Relaxed surfaces of Ti11B10 (Cmmm)

Miller indices refer to the conventional cell with roughly a = 3.0 Å, b = 45.8 Å, c = 3.3 Å. A slab's termination, or an adsorbate's site, needn't be the most stable one. Unless it was free, the lattice is the bulk crystal's, which may come from another functional.

A (010) slab (20 B and 22 Ti atoms), relaxed in r2SCAN with the first 26 atoms held:
42
Lattice="4.4695 0 0 -0.3155 4.4584 0 0 0 35.9158" pbc="T T F"
Ti 3.273 1.115 11.596
Ti 0.881 3.344 11.596
Ti 1.039 1.115 13.4
Ti 3.116 3.344 13.4
B 3.273 1.115 14.122
B 0.881 3.344 14.122
B 2.235 0 15.113
B -0.158 2.229 15.113
Ti 0 0 15.837
Ti 2.077 2.229 15.837
Ti 2.235 0 17.635
Ti -0.158 2.229 17.635
B 0 0 18.36
B 2.077 2.229 18.36
B 1.039 1.115 19.35
B 3.116 3.344 19.35
Ti 3.273 1.115 20.075
Ti 0.881 3.344 20.075
Ti 1.039 1.115 21.873
Ti 3.116 3.344 21.873
B 3.273 1.115 22.597
B 0.881 3.344 22.597
B 2.235 0 23.588
B -0.158 2.229 23.588
Ti 0 0 24.31
Ti 2.077 2.229 24.31
Ti 0 0 7.441
Ti 2.077 2.229 7.441
Ti 2.235 0 9.104
Ti -0.158 2.229 9.104
B 0 0 9.905
B 2.077 2.229 9.905
B 1.038 1.115 10.867
B 3.116 3.344 10.867
Ti 2.235 0 26.114
Ti -0.158 2.229 26.114
B 0 0 26.838
B 2.077 2.23 26.838
B 1.039 1.115 27.801
B 3.116 3.344 27.801
Ti 3.274 1.115 28.472
Ti 0.881 3.344 28.472

A (151) slab (60 B and 66 Ti atoms), relaxed in r2SCAN:
126
Lattice="4.4695 0 0 0.7231 23.6757 0 0 0 26.7298" pbc="T T F"
B 3.482 5.599 7.493
Ti 1.268 4.986 7.571
Ti 4.539 9.333 7.641
B 2.296 9.949 7.571
B 1.101 14.321 7.646
Ti 3.343 13.704 7.714
B 4.374 18.697 7.725
Ti 2.145 18.081 7.793
B 3.172 23.07 7.811
Ti 0.945 22.458 7.876
Ti 3.479 3.229 7.997
Ti 2.342 7.57 8.073
Ti 1.158 11.93 8.147
B 4.531 6.823 8.217
Ti 4.431 16.305 8.222
B 3.346 11.175 8.29
Ti 3.231 20.676 8.303
Ti 1.321 1.364 8.42
B 2.15 15.549 8.364
B 0.95 19.926 8.446
B 3.496 0.606 8.532
B 1.128 6.163 9.521
B 4.407 10.521 9.611
Ti 3.362 5.392 9.732
B 3.212 14.897 9.685
Ti 2.178 9.795 9.821
B 2.012 19.272 9.766
Ti 0.984 14.169 9.895
B 0.812 23.645 9.853
Ti 1.136 3.636 10.017
Ti 4.255 18.547 9.974
Ti 3.054 22.921 10.063
Ti 4.403 8.054 10.196
Ti 3.208 12.434 10.264
Ti 2.011 16.81 10.34
B 2.177 7.35 10.382
Ti 0.811 21.186 10.422
Ti 3.351 1.922 10.468
B 0.984 11.738 10.454
B 4.257 16.114 10.529
B 3.057 20.491 10.61
B 1.135 1.184 10.691
B 3.209 6.666 11.703
B 2.016 11.043 11.783
Ti 0.982 5.934 11.885
B 0.819 15.421 11.859
B 4.09 19.798 11.939
B 2.17 0.526 12.013
Ti 4.247 10.344 11.959
Ti 3.048 14.722 12.033
Ti 1.85 19.099 12.113
Ti 5.123 23.489 12.191
Ti 3.202 4.206 12.283
Ti 2.016 8.59 12.387
Ti 0.82 12.976 12.464
Ti 4.092 17.352 12.542
B 4.248 7.87 12.559
B 3.052 12.269 12.632
Ti 2.895 21.73 12.622
Ti 0.981 2.47 12.695
B 1.855 16.648 12.709
B 0.657 21.026 12.788
B 3.207 1.733 12.862
B 0.815 7.188 13.868
B 4.089 11.57 13.942
Ti 3.041 6.45 14.034
B 2.891 15.948 14.021
Ti 1.851 10.866 14.108
B 1.694 20.327 14.098
B 4.245 1.05 14.171
Ti 0.654 15.244 14.188
Ti 2.007 0.331 14.343
Ti 3.926 19.62 14.266
Ti 0.821 4.714 14.446
Ti 4.092 9.107 14.539
Ti 2.895 13.497 14.617
B 1.853 8.394 14.716
Ti 1.697 17.874 14.697
Ti 3.041 2.986 14.844
B 0.656 12.798 14.791
Ti 4.969 22.252 14.771
B 3.927 17.175 14.871
B 2.73 21.553 14.946
B 0.814 2.254 15.027
B 2.888 7.736 16.038
B 1.689 12.104 16.12
B 4.958 16.482 16.201
B 1.845 1.571 16.347
Ti 0.672 6.998 16.261
Ti 3.935 11.409 16.307
B 3.761 20.859 16.276
Ti 2.735 15.786 16.389
Ti 4.089 0.866 16.533
Ti 1.537 20.162 16.465
Ti 2.887 5.285 16.712
Ti 1.692 9.675 16.666
Ti 0.491 14.049 16.756
Ti 3.762 18.426 16.835
B 3.934 8.951 16.877
Ti 2.568 22.801 16.909
Ti 0.661 3.529 16.997
B 2.734 13.324 16.964
B 1.534 17.699 17.045
B 4.808 22.075 17.118
B 2.895 2.757 17.209
B 0.527 8.314 18.198
Ti 2.702 7.556 18.31
B 3.796 12.67 18.284
Ti 1.515 11.919 18.427
B 2.595 17.047 18.366
B 1.4 21.421 18.44
B 3.962 2.098 18.513
Ti 4.784 16.291 18.508
Ti 3.588 20.666 18.583
Ti 1.681 1.351 18.657
Ti 0.544 5.691 18.733
B 1.574 9.525 18.918
Ti 3.801 10.137 18.853
Ti 2.601 14.514 18.937
B 4.842 13.899 19.005
Ti 1.403 18.892 19.016
B 3.645 18.274 19.084
Ti 4.676 23.263 19.088
B 0.54 3.321 19.236
Ti 2.755 3.935 19.159
B 2.45 22.647 19.158

A (191) slab (60 B and 66 Ti atoms), relaxed in r2SCAN:
126
Lattice="4.4695 0 0 0.4076 25.102 0 0 0 28.2366" pbc="T T F"
B 2.451 1.536 7.453
Ti 0.228 0.938 7.629
Ti 1.304 3.548 7.706
B 3.494 2.815 7.972
B 4.057 22.346 8.147
Ti 1.827 21.753 8.324
Ti 2.909 24.39 8.365
B 0.632 23.684 8.637
B 0.786 18.038 8.849
Ti 1.057 6.066 8.926
Ti 3.028 17.443 9.028
Ti 4.115 20.087 9.061
B 1.836 19.373 9.335
B 0.087 2.466 9.363
Ti 3.347 4.501 9.611
B 1.983 13.736 9.561
Ti 2.315 1.807 9.702
Ti 4.225 13.141 9.739
Ti 0.845 15.777 9.776
B 1.118 3.829 9.949
B 3.033 15.066 10.053
B 1.693 23.276 10.055
B 3.187 9.48 10.207
Ti 0.085 0.177 10.363
Ti 0.961 8.862 10.395
Ti 3.936 22.606 10.386
Ti 2.032 11.492 10.484
B 4.226 10.8 10.749
B 2.738 24.629 10.666
Ti 3.189 7.186 10.781
B 2.896 18.968 10.753
Ti 0.671 18.292 11.089
Ti 1.695 20.967 11.055
B 2.159 3.437 11.374
B 3.942 20.318 11.364
B 4.094 14.653 11.47
Ti 0.961 5.504 11.62
Ti 4.389 2.767 11.681
Ti 1.869 13.981 11.808
Ti 2.894 16.655 11.765
B 3.197 4.779 11.975
B 0.817 10.356 12.147
B 0.672 16.001 12.078
B 3.77 24.192 12.096
Ti 2.164 1.121 12.415
Ti 1.532 23.538 12.392
Ti 3.068 9.621 12.48
Ti 4.092 12.336 12.492
B 4.397 0.455 12.706
B 1.871 11.665 12.8
B 0.504 19.878 12.796
Ti 0.831 8.005 13.068
Ti 2.736 19.224 13.092
Ti 3.777 21.9 13.122
B 4.238 4.373 13.378
B 1.539 21.239 13.41
B 1.704 15.561 13.508
Ti 1.996 3.686 13.685
Ti 3.04 6.403 13.695
Ti 3.934 14.898 13.807
Ti 0.509 17.584 13.826
B 0.806 5.697 14.012
B 0.965 0.009 14.118
B 2.742 16.917 14.118
B 2.902 11.229 14.224
Ti 4.242 2.027 14.429
Ti 3.606 24.444 14.41
Ti 0.667 10.523 14.541
Ti 1.712 13.24 14.551
B 2.003 1.365 14.728
B 2.576 20.789 14.826
B 3.939 12.553 14.858
Ti 0.338 20.128 15.115
Ti 1.379 22.804 15.144
Ti 2.877 8.921 15.168
B 1.836 5.26 15.436
B 3.61 22.15 15.44
B 3.779 16.471 15.53
Ti 4.085 4.589 15.744
Ti 0.639 7.305 15.756
Ti 1.543 15.805 15.822
Ti 2.583 18.489 15.845
B 2.89 6.569 16.089
B 0.345 17.836 16.14
B 3.036 0.925 16.158
B 0.51 12.146 16.262
Ti 1.838 2.945 16.428
Ti 0.813 0.271 16.472
Ti 2.747 11.422 16.617
Ti 3.788 14.158 16.556
B 4.082 2.273 16.766
B 1.548 13.489 16.862
B 4.642 21.71 16.873
Ti 3.444 23.736 17.147
Ti 2.42 21.061 17.181
B 3.95 6.126 17.488
Ti 0.519 9.74 17.454
B 1.218 23.06 17.483
B 1.377 17.399 17.571
Ti 1.675 5.434 17.753
Ti 2.746 8.064 17.841
Ti 3.622 16.749 17.873
Ti 4.648 19.422 17.85
B 0.52 7.446 18.029
B 0.675 1.86 18.184
B 2.422 18.752 18.181
B 2.589 13.097 18.287
Ti 2.862 1.149 18.461
Ti 3.951 3.785 18.498
Ti 1.392 15.119 18.534
Ti 0.36 12.425 18.625
B 1.724 3.19 18.675
B 3.62 14.46 18.874
B 2.279 22.655 18.901
Ti 4.469 21.941 19.175
Ti 1.087 24.585 19.209
Ti 2.65 10.86 19.311
B 3.329 23.99 19.387
B 3.482 18.344 19.6
Ti 1.206 17.638 19.871
Ti 2.287 20.275 19.912
B 4.527 19.682 20.09
B 4.682 14.111 20.264
Ti 2.403 13.378 20.531
Ti 3.479 15.988 20.607
B 1.256 15.39 20.783

A (171) slab (60 B and 66 Ti atoms, net moment 1.3 μB), relaxed in r2SCAN with the first 45 atoms held:
126
Lattice="4.4695 0 0 1.6694 24.2972 0 0 0 27.293" pbc="T T F"
B 5.1 21.324 11.425
Ti 2.392 0.716 11.498
B 1.354 4.405 11.572
Ti 3.589 5.095 11.806
B 2.55 8.784 11.88
Ti 4.627 2.415 12.075
Ti 4.785 9.469 12.113
B 3.746 13.154 12.185
B 2.392 3.124 12.315
Ti 1.354 6.803 12.386
Ti 1.512 13.841 12.418
B 4.943 17.526 12.491
B 3.589 7.487 12.617
Ti 2.55 11.172 12.69
Ti 2.708 18.21 12.722
B 1.669 21.889 12.793
B 4.785 11.859 12.923
Ti 3.746 15.544 12.995
Ti 3.904 22.598 13.033
B 1.512 16.229 13.228
Ti 4.943 19.918 13.302
B 2.708 20.608 13.536
Ti 0 0 13.61
B 3.431 3.689 13.683
Ti 1.196 4.379 13.918
B 4.627 8.068 13.991
Ti 2.235 1.7 14.186
Ti 2.392 8.753 14.224
B 1.354 12.438 14.296
B 4.47 2.408 14.426
Ti 3.431 6.088 14.497
Ti 3.589 13.125 14.529
B 2.55 16.81 14.602
B 1.196 6.771 14.729
Ti 4.627 10.456 14.801
Ti 4.785 17.494 14.833
B 3.746 21.173 14.904
B 2.392 11.143 15.034
Ti 1.354 14.828 15.107
Ti 1.512 21.882 15.144
B 3.589 15.514 15.339
Ti 2.55 19.202 15.413
B 4.785 19.893 15.647
Ti 3.746 23.581 15.721
B 1.039 2.973 15.795
B 1.642 5.894 7.494
Ti 3.893 6.504 7.612
B 2.836 10.258 7.781
Ti 0.511 3.903 7.924
Ti 5.077 10.867 7.902
B 2.688 4.679 8.137
B 4.031 14.624 8.083
Ti 1.691 8.236 8.186
Ti 1.803 15.232 8.204
B 3.883 8.971 8.391
B 5.225 18.995 8.392
Ti 2.892 12.597 8.484
Ti 2.996 19.598 8.514
B 5.08 13.337 8.691
B 1.932 23.347 8.721
Ti 4.087 16.965 8.789
Ti 4.185 23.979 8.856
B 1.805 17.705 8.997
Ti 5.265 21.329 9.102
B 2.987 22.061 9.317
Ti 0.281 1.347 9.454
B 3.752 5.143 9.475
Ti 1.507 5.85 9.754
B 4.944 9.507 9.763
Ti 2.536 3.14 9.912
Ti 2.716 10.209 10.034
B 1.671 13.871 10.064
B 0.317 3.853 10.19
Ti 3.746 7.542 10.256
Ti 3.914 14.577 10.337
B 2.866 18.238 10.37
B 1.52 8.217 10.497
Ti 4.941 11.907 10.55
Ti 5.107 18.941 10.645
B 4.052 22.586 10.675
B 2.717 12.584 10.799
Ti 1.668 16.275 10.855
Ti 1.826 23.327 10.971
B 3.913 16.952 11.103
Ti 2.861 20.64 11.169
Ti 3.279 3.656 16.049
B 2.226 7.345 16.115
Ti 4.308 0.955 16.254
Ti 4.472 8.022 16.364
B 3.421 11.712 16.42
B 2.084 1.707 16.544
Ti 1.034 5.354 16.575
Ti 1.197 12.388 16.667
B 4.62 16.077 16.722
B 3.275 6.058 16.848
Ti 2.225 9.718 16.882
Ti 2.393 16.751 16.965
B 5.821 20.432 17.025
B 4.467 10.424 17.154
Ti 3.422 14.085 17.183
Ti 3.601 21.171 17.34
B 1.195 14.784 17.454
Ti 4.624 18.445 17.474
B 2.4 19.136 17.742
B 3.152 2.241 17.901
Ti 5.836 22.906 17.991
Ti 0.866 2.969 18.115
B 4.335 6.592 18.22
Ti 1.943 0.321 18.375
Ti 2.053 7.332 18.43
B 4.2 0.962 18.519
B 1.058 10.958 18.527
Ti 3.144 4.701 18.706
Ti 3.247 11.696 18.735
B 0.916 5.307 18.829
B 2.256 15.319 18.825
Ti 4.337 9.064 19.014
Ti 4.448 16.049 19.034
B 2.108 9.672 19.135
B 3.454 19.639 19.126
Ti 1.063 13.424 19.316
Ti 5.648 20.364 19.305
B 3.301 14.031 19.437
Ti 2.261 17.765 19.609
B 4.499 18.366 19.731
Ti 3.5 21.97 19.902

A (171) slab (60 B and 66 Ti atoms, net moment 1.4 μB), relaxed in r2SCAN with the first 47 atoms held:
126
Lattice="4.4695 0 0 1.6694 24.2972 0 0 0 27.8016" pbc="T T F"
B 3.431 19.742 11.572
B 2.077 9.711 11.702
Ti 1.039 13.396 11.775
Ti 5.666 20.45 11.812
B 3.273 14.082 12.007
Ti 2.235 17.771 12.081
B 4.47 18.461 12.315
Ti 3.431 22.15 12.389
B 0.723 1.541 12.463
Ti 2.958 2.232 12.697
B 1.919 5.92 12.77
Ti 4.154 6.606 13.003
Ti 5.666 23.849 12.965
B 3.116 10.291 13.075
B 1.762 0.261 13.205
Ti 0.723 3.94 13.276
Ti 0.881 10.978 13.308
B 4.312 14.663 13.381
B 2.958 4.624 13.508
Ti 1.919 8.309 13.58
Ti 2.077 15.346 13.613
B 5.508 19.026 13.683
B 4.154 8.996 13.813
Ti 3.116 12.68 13.886
Ti 3.273 19.734 13.924
B 5.35 13.366 14.118
Ti 4.312 17.055 14.192
B 2.077 17.745 14.426
Ti 5.508 21.434 14.5
B 2.8 0.825 14.574
Ti 0.565 1.516 14.808
B 3.996 5.204 14.882
Ti 1.762 5.89 15.114
Ti 3.273 23.133 15.076
B 0.723 9.575 15.187
B 5.508 23.842 15.316
Ti 2.8 3.224 15.387
Ti 2.958 10.262 15.419
B 1.919 13.947 15.492
B 0.565 3.908 15.619
Ti 3.996 7.593 15.691
Ti 4.154 14.63 15.724
B 3.116 18.31 15.795
B 1.762 8.28 15.924
Ti 5.193 11.965 15.997
Ti 5.35 19.019 16.035
B 2.958 12.65 16.229
B 3.701 21.274 7.518
Ti 5.954 21.874 7.664
Ti 2.576 19.304 7.901
B 4.738 20.043 8.145
Ti 3.697 23.564 8.211
B 1.004 3.039 8.374
Ti 3.245 3.641 8.491
B 2.203 7.395 8.671
Ti 4.341 1.028 8.809
Ti 4.443 8.001 8.793
B 2.05 1.768 8.987
B 3.399 11.752 8.977
Ti 1.059 5.374 9.07
Ti 1.168 12.362 9.107
B 3.249 6.106 9.28
B 4.585 16.099 9.305
Ti 2.257 9.731 9.38
Ti 2.362 16.721 9.416
B 5.818 20.473 9.472
B 4.445 10.467 9.589
Ti 3.449 14.086 9.681
Ti 3.566 21.231 9.782
B 1.164 14.807 9.9
Ti 4.601 18.465 9.854
B 2.389 19.186 10.181
Ti 5.821 22.93 10.239
B 3.112 2.288 10.359
Ti 0.885 2.985 10.63
B 4.311 6.642 10.652
Ti 1.905 0.291 10.809
Ti 2.084 7.343 10.924
B 1.036 11.002 10.961
B 4.157 1.001 11.088
Ti 3.112 4.679 11.141
Ti 3.277 11.707 11.232
B 2.227 15.364 11.262
B 0.887 5.352 11.385
Ti 4.306 9.04 11.444
Ti 4.472 16.066 11.539
Ti 1.919 16.328 16.259
B 4.161 17.029 16.532
B 0.402 0.108 16.691
Ti 3.117 20.684 16.671
Ti 2.645 0.791 16.939
B 1.595 4.478 17.005
Ti 5.353 22.399 17.145
Ti 3.839 5.154 17.251
B 2.792 8.84 17.306
B 3.121 23.145 17.436
Ti 0.4 2.489 17.464
Ti 5.035 9.515 17.545
B 3.998 13.222 17.635
B 2.641 3.191 17.737
Ti 1.596 6.848 17.766
B 5.227 17.574 17.89
B 3.838 7.548 18.036
Ti 1.783 13.934 17.962
Ti 2.805 11.199 18.052
Ti 2.932 18.3 18.083
B 5.032 11.908 18.339
Ti 4.017 15.683 18.378
B 1.795 16.292 18.494
Ti 5.236 20.079 18.652
B 4.188 23.674 18.796
Ti 0.237 0.109 19.009
B 3.701 3.725 19.11
Ti 1.42 4.462 19.319
Ti 2.981 21.778 19.254
B 4.899 8.08 19.409
B 5.236 22.385 19.395
Ti 2.51 1.831 19.594
Ti 2.621 8.807 19.615
B 0.282 2.437 19.717
B 1.629 12.352 19.684
Ti 3.705 6.186 19.899
Ti 3.804 13.085 19.917
B 1.474 6.791 20.019
Ti 4.89 10.522 20.187
B 2.67 11.124 20.315

A (131) slab (60 B and 66 Ti atoms), relaxed in r2SCAN:
126
Lattice="4.4695 0 0 1.354 23.2521 0 0 0 27.9094" pbc="T T F"
B 2.202 7.757 7.504
Ti 4.44 8.379 7.498
Ti 2.205 10.148 7.742
B 4.433 10.743 7.924
B 1.005 3.403 7.973
Ti 3.248 4.018 7.984
Ti 1.069 5.828 8.242
B 3.39 20.47 8.206
Ti 5.644 21.087 8.228
B 3.248 6.582 8.326
Ti 3.388 22.871 8.497
B 2.199 16.148 8.677
Ti 4.447 16.764 8.685
Ti 4.344 1.503 8.758
B 2.051 2.264 8.802
B 1.018 11.651 9.024
Ti 2.248 18.56 8.959
B 4.437 19.315 9.037
Ti 3.319 12.388 9.177
Ti 1.078 14.232 9.442
B 3.256 14.99 9.491
B 4.316 7.35 9.571
Ti 2.099 8.083 9.719
Ti 4.335 9.823 9.962
B 2.084 10.572 10.018
B 3.113 3.022 10.061
Ti 0.885 3.76 10.201
B 5.503 20.088 10.277
Ti 3.115 5.515 10.407
Ti 3.27 20.874 10.419
B 0.891 6.217 10.528
Ti 5.513 22.644 10.552
B 4.315 15.754 10.754
Ti 1.906 1.136 10.85
Ti 2.084 16.497 10.899
B 4.159 1.89 11.005
Ti 4.31 18.264 11.117
B 2.084 18.983 11.24
B 3.127 11.397 11.253
Ti 0.872 12.12 11.322
Ti 3.103 13.896 11.566
B 0.89 14.614 11.704
B 1.924 7.033 11.788
Ti 4.154 7.75 11.895
Ti 1.919 9.54 12.14
B 4.158 10.265 12.237
B 0.725 2.668 12.261
Ti 2.959 3.393 12.378
B 3.116 19.783 12.493
Ti 0.73 5.182 12.647
Ti 5.36 20.529 12.61
B 2.96 5.899 12.748
Ti 3.109 22.285 12.857
B 1.922 15.424 12.963
Ti 4.006 0.797 13.116
Ti 4.155 16.143 13.076
B 1.762 1.546 13.216
Ti 1.925 17.929 13.346
B 0.724 11.081 13.473
B 4.156 18.663 13.452
Ti 2.962 11.792 13.578
Ti 5.198 13.568 13.828
B 2.959 14.284 13.919
B 3.995 6.724 13.991
Ti 1.756 7.44 14.082
Ti 3.992 9.216 14.332
B 1.761 9.927 14.437
B 2.799 2.346 14.458
Ti 0.56 3.079 14.563
B 5.192 19.462 14.693
Ti 2.799 4.865 14.833
Ti 2.948 20.211 14.793
B 0.563 5.584 14.947
Ti 5.199 21.976 15.053
B 3.994 15.109 15.162
Ti 1.595 0.48 15.299
Ti 1.755 15.826 15.263
B 3.838 1.225 15.416
Ti 3.995 17.615 15.531
B 1.76 18.34 15.648
B 2.796 10.743 15.672
Ti 5.035 11.469 15.77
Ti 2.801 13.258 16.015
B 5.031 13.975 16.121
B 1.595 6.394 16.205
Ti 3.851 7.112 16.343
Ti 1.612 8.888 16.587
B 0.401 2.025 16.67
B 3.828 9.611 16.656
Ti 2.644 2.744 16.792
B 2.795 19.118 16.904
Ti 0.401 4.511 17.01
Ti 5.048 19.872 17.059
B 2.639 5.254 17.155
B 1.594 14.791 17.381
Ti 2.795 21.616 17.357
Ti 3.685 0.134 17.491
Ti 3.84 15.493 17.503
B 1.451 0.92 17.632
Ti 1.6 17.248 17.708
B 3.841 17.987 17.849
B 4.87 10.436 17.891
Ti 2.619 11.185 17.948
Ti 4.855 12.925 18.191
B 2.639 13.658 18.338
B 3.698 6.018 18.418
Ti 1.407 6.776 18.467
Ti 3.635 8.62 18.732
B 2.517 1.693 18.872
Ti 0.237 2.448 18.95
B 1.467 9.357 18.885
B 4.903 18.744 19.107
Ti 2.508 4.244 19.224
B 0.285 4.86 19.233
Ti 2.61 19.505 19.151
Ti 4.92 21.389 19.411
B 3.706 14.426 19.583
B 3.564 0.539 19.703
Ti 1.415 15.18 19.668
Ti 2.665 23.173 19.68
Ti 3.706 16.99 19.925
B 1.479 17.606 19.936
B 2.521 10.265 19.985
Ti 4.749 10.86 20.167
Ti 2.514 12.629 20.411
B 4.752 13.251 20.405

A (131) slab (60 B and 66 Ti atoms, net moment 1.6 μB), relaxed in r2SCAN with the first 48 atoms held:
126
Lattice="4.4695 0 0 1.354 23.2521 0 0 0 28.1726" pbc="T T F"
Ti 0.881 3.721 11.635
B 5.508 20.095 11.762
Ti 3.116 5.506 11.895
Ti 3.273 20.835 11.87
B 0.881 6.221 11.999
Ti 5.508 22.611 12.128
B 4.312 15.749 12.257
Ti 1.919 1.135 12.386
Ti 2.077 16.463 12.361
B 4.154 1.875 12.493
Ti 4.312 18.249 12.62
B 2.077 18.97 12.725
B 3.116 11.395 12.75
Ti 0.881 12.112 12.855
Ti 3.116 13.892 13.113
B 1.919 7.041 13.244
B 0.881 14.608 13.217
Ti 4.154 7.758 13.348
Ti 1.919 9.537 13.607
B 0.723 2.679 13.736
B 4.154 10.255 13.711
Ti 2.958 3.401 13.841
B 3.116 19.774 13.968
Ti 0.723 5.186 14.101
Ti 5.35 20.514 14.076
B 2.958 5.9 14.205
Ti 3.116 22.29 14.334
B 1.919 15.429 14.463
Ti 3.996 0.814 14.592
Ti 4.154 16.143 14.567
B 1.762 1.555 14.699
Ti 1.919 17.928 14.826
B 4.154 18.65 14.931
B 0.723 11.074 14.956
Ti 2.958 11.792 15.061
Ti 5.193 13.571 15.319
B 2.958 14.288 15.423
B 3.996 6.721 15.45
Ti 1.762 7.437 15.554
Ti 3.996 9.217 15.813
B 2.8 2.359 15.942
B 1.762 9.934 15.917
Ti 0.565 3.08 16.047
B 5.193 19.454 16.174
Ti 2.8 4.865 16.307
Ti 2.958 20.194 16.282
B 0.565 5.58 16.411
Ti 5.193 21.97 16.54
B 1.307 20.798 7.49
Ti 3.557 21.424 7.52
Ti 5.774 23.234 7.798
B 4.593 16.447 7.959
Ti 2.366 17.066 7.969
Ti 2.203 1.797 8.05
B 4.423 2.398 8.206
Ti 4.639 18.875 8.231
B 2.358 19.634 8.311
B 3.401 12.093 8.451
Ti 1.171 12.714 8.459
Ti 3.456 14.524 8.719
B 1.175 15.29 8.788
B 2.201 7.746 8.956
Ti 4.443 8.361 8.958
Ti 2.26 10.173 9.214
B 1.01 3.289 9.317
B 4.449 10.938 9.283
Ti 3.301 4.018 9.466
B 3.423 20.395 9.554
Ti 1.072 5.843 9.734
Ti 5.665 21.184 9.705
B 3.254 6.586 9.784
Ti 3.428 22.931 9.893
B 2.235 16.065 10.042
Ti 4.313 1.409 10.215
Ti 4.476 16.807 10.183
B 2.075 2.208 10.294
Ti 2.23 18.573 10.391
B 1.04 11.713 10.535
B 4.475 19.289 10.512
Ti 3.282 12.457 10.675
Ti 1.037 14.221 10.876
B 4.313 7.361 11.036
B 3.282 14.933 10.997
Ti 2.085 8.102 11.175
Ti 4.31 9.869 11.372
B 3.125 3.001 11.528
B 2.086 10.58 11.491
B 3.989 15.102 16.682
Ti 1.615 0.491 16.833
Ti 1.766 15.812 16.801
B 3.834 1.246 16.911
Ti 3.991 17.577 16.987
B 1.763 18.32 17.127
B 2.791 10.749 17.178
Ti 5.037 11.46 17.299
Ti 2.792 13.227 17.499
B 5.035 13.97 17.639
B 1.595 6.404 17.67
Ti 3.84 7.11 17.789
Ti 1.596 8.872 17.995
B 0.409 2.051 18.145
B 3.838 9.618 18.134
Ti 2.627 2.801 18.208
B 2.827 19.084 18.373
Ti 5.002 19.85 18.412
Ti 0.391 4.538 18.471
B 2.642 5.274 18.625
Ti 2.838 21.667 18.649
B 1.628 14.746 18.89
Ti 3.646 0.228 18.953
Ti 3.817 15.511 18.959
B 1.48 0.979 19.127
Ti 1.633 17.33 19.209
B 3.875 17.944 19.209
B 4.898 10.391 19.387
Ti 2.617 11.158 19.458
Ti 4.902 12.971 19.713
B 2.673 13.59 19.724
B 3.708 6.035 19.872
Ti 1.416 6.799 19.955
B 2.529 1.864 20.238
Ti 3.706 8.614 20.207
B 1.478 9.236 20.218
Ti 0.284 2.455 20.424
Ti 2.522 4.227 20.689
B 0.291 4.855 20.683

A (1 17 1) slab (60 B and 66 Ti atoms), relaxed in r2SCAN:
126
Lattice="4.4695 0 0 -0.2233 29.8079 0 0 0 24.4643" pbc="T T F"
Ti 0.666 12.754 7.429
Ti 4.28 7.308 7.528
Ti 3.394 1.913 7.655
B 1.818 10.765 7.734
Ti 2.3 26.311 7.784
B 0.944 5.348 7.854
B 2.854 12.132 7.882
Ti 0.405 15.447 7.946
Ti 1.411 20.945 7.923
B 1.976 6.72 8.005
B -0.158 29.755 7.988
B 1.098 1.319 8.131
Ti 4.075 10.235 8.061
B 3.429 24.357 8.132
Ti 3.2 4.827 8.196
B 2.543 18.983 8.199
B -0.003 25.724 8.266
Ti 2.096 29.232 8.326
B 3.576 20.346 8.401
Ti 1.218 23.83 8.458
Ti 0.329 18.446 8.582
Ti 2.707 14.153 9.03
Ti 1.831 8.778 9.065
Ti 0.951 3.375 9.196
B 3.92 12.135 9.324
Ti -0.152 27.783 9.316
B 3.05 6.755 9.423
Ti 2.549 16.985 9.426
B 2.17 1.356 9.55
B 0.485 13.595 9.531
Ti 3.437 22.381 9.477
B 4.086 8.231 9.619
B 3.206 2.828 9.745
B 1.07 25.768 9.678
Ti 1.677 11.595 9.823
B 0.186 20.381 9.802
Ti 0.805 6.2 9.943
B 2.108 27.238 9.865
B 1.229 21.826 10.03
Ti 4.393 0.799 10.07
Ti 3.294 25.209 10.207
Ti 2.412 19.766 10.348
Ti 0.327 15.64 10.684
Ti 3.934 10.214 10.919
Ti 3.06 4.82 11.045
B 1.525 13.596 11.004
B 0.659 8.202 11.108
B 4.25 2.801 11.236
B 2.567 15.043 11.224
Ti 1.961 29.228 11.173
Ti 1.089 23.817 11.315
B 1.697 9.652 11.354
Ti 0.189 18.407 11.392
B 3.151 27.214 11.359
B 0.821 4.251 11.478
Ti 3.759 13.031 11.488
B 2.272 21.811 11.511
Ti 2.885 7.634 11.597
B 4.191 28.661 11.605
Ti 2.007 2.235 11.725
B 3.311 23.234 11.771
Ti 0.908 26.64 11.842
Ti 0.031 21.209 12.014
Ti 2.414 17.051 12.451
Ti 1.538 11.62 12.622
Ti 0.662 6.218 12.738
B 3.604 15.026 12.694
Ti 4.253 0.819 12.867
B 2.724 9.599 12.859
B 1.848 4.201 12.985
B 0.173 16.449 12.954
Ti 3.156 25.229 12.977
B 3.764 11.046 13.105
Ti 1.357 14.442 13.15
Ti 2.257 19.853 13.074
B 0.748 28.608 13.11
B 2.888 5.651 13.227
B -0.122 23.218 13.241
Ti 0.484 9.032 13.291
B 2.009 0.251 13.356
Ti 4.078 3.632 13.418
B 0.921 24.664 13.461
Ti 2.981 28.047 13.545
Ti 2.119 22.62 13.782
Ti 0.034 18.494 14.118
Ti 3.621 13.051 14.258
Ti 2.745 7.653 14.394
B 1.217 16.433 14.435
Ti 1.863 2.252 14.52
B 0.338 11.022 14.6
Ti 0.769 26.666 14.641
B 3.932 5.624 14.718
B 2.259 17.878 14.664
B 3.052 0.222 14.845
B 1.375 12.492 14.787
B 0.499 7.096 14.914
B 1.96 24.666 14.934
B 4.088 1.697 15.041
Ti 3.478 15.879 14.988
Ti -0.103 21.275 15.038
Ti 2.598 10.477 15.148
B 2.995 26.126 15.141
Ti 1.718 5.077 15.267
Ti 4.208 24.107 15.434
Ti 0.615 29.482 15.398
Ti 2.116 19.813 15.884
Ti 1.227 14.429 16.007
Ti 0.35 9.028 16.138
B 3.339 17.913 16.065
B 2.449 12.536 16.199
Ti 3.939 3.625 16.268
B 1.571 7.133 16.333
B 3.485 13.902 16.333
B -0.098 19.277 16.267
Ti 2.84 28.026 16.404
B 0.693 1.732 16.458
B 2.603 8.504 16.476
Ti 1.035 17.315 16.543
Ti 2.04 22.813 16.519
B 1.724 3.104 16.609
B 4.061 26.129 16.583
Ti 0.145 11.949 16.68
B 0.627 27.495 16.73
Ti 3.744 6.538 16.809
Ti 2.859 1.145 16.936
Ti 1.78 25.507 17.035
